Relaxed surfaces of Sc2O2S (P63/mmc)

Miller indices refer to the conventional cell with roughly a = 3.5 Å, c = 12.5 Å. A slab's termination, or an adsorbate's site, needn't be the most stable one. Unless it was free, the lattice is the bulk crystal's, which may come from another functional.

A (0001) slab (4 O, 2 S and 4 Sc atoms), relaxed in r2SCAN+rVV10:
10
Lattice="3.5188 0 0 -1.7594 3.0474 0 0 0 25.7815" pbc="T T F"
O 0 2.032 7.405
Sc 1.759 1.016 7.977
S 0 0 9.762
Sc 1.759 1.016 11.556
O 0 2.032 12.075
O 1.759 1.016 13.707
Sc 0 2.032 14.225
S 0 0 16.019
Sc 0 2.032 17.805
O 1.759 1.016 18.377

A (10-10) slab (16 O, 8 S and 16 Sc atoms), relaxed in r2SCAN+rVV10:
40
Lattice="3.5188 0 0 0 12.5138 0 0 0 27.0896" pbc="T T F"
S 0 3.128 7.42
O 1.759 6.836 8.459
O 1.759 11.935 8.459
Sc 1.759 1.468 8.584
Sc 1.759 4.789 8.584
Sc 0 7.381 9.39
Sc 0 11.39 9.39
O 0 0.954 9.589
O 0 5.303 9.589
S 1.759 9.385 10.182
S 1.759 3.128 10.636
O 0 7.052 11.472
O 0 11.719 11.472
Sc 0 1.359 11.603
Sc 0 4.898 11.603
Sc 1.759 7.582 12.452
Sc 1.759 11.189 12.452
O 1.759 0.824 12.584
O 1.759 5.433 12.584
S 0 9.385 13.415
S 0 3.128 13.674
O 1.759 7.08 14.506
O 1.759 11.69 14.506
Sc 1.759 1.325 14.638
Sc 1.759 4.932 14.638
Sc 0 7.616 15.487
Sc 0 11.154 15.487
O 0 0.795 15.617
O 0 5.462 15.617
S 1.759 9.385 16.454
S 1.759 3.128 16.908
O 0 7.21 17.501
O 0 11.56 17.501
Sc 0 1.124 17.7
Sc 0 5.133 17.7
Sc 1.759 7.725 18.506
Sc 1.759 11.046 18.506
O 1.759 0.579 18.631
O 1.759 5.678 18.631
S 0 9.385 19.669

A (0001) slab (8 O, 4 S and 8 Sc atoms), relaxed in r2SCAN+rVV10 with the first 12 atoms held:
20
Lattice="3.5188 0 0 -1.7594 3.0474 0 0 0 38.2953" pbc="T T F"
O 0 2.032 12.075
O 1.759 1.016 13.707
Sc 0 2.032 14.226
S 0 0 16.019
Sc 0 2.032 17.812
O 1.759 1.016 18.332
O 0 2.032 19.964
Sc 1.759 1.016 20.483
S 0 0 22.276
Sc 1.759 1.016 24.069
O 0 2.032 24.588
O 1.759 1.016 26.221
O 0 2.032 7.405
Sc 1.759 1.016 7.977
S 0 0 9.762
Sc 1.759 1.016 11.556
Sc 0 2.032 26.739
S 0 0 28.533
Sc 0 2.032 30.319
O 1.759 1.016 30.891
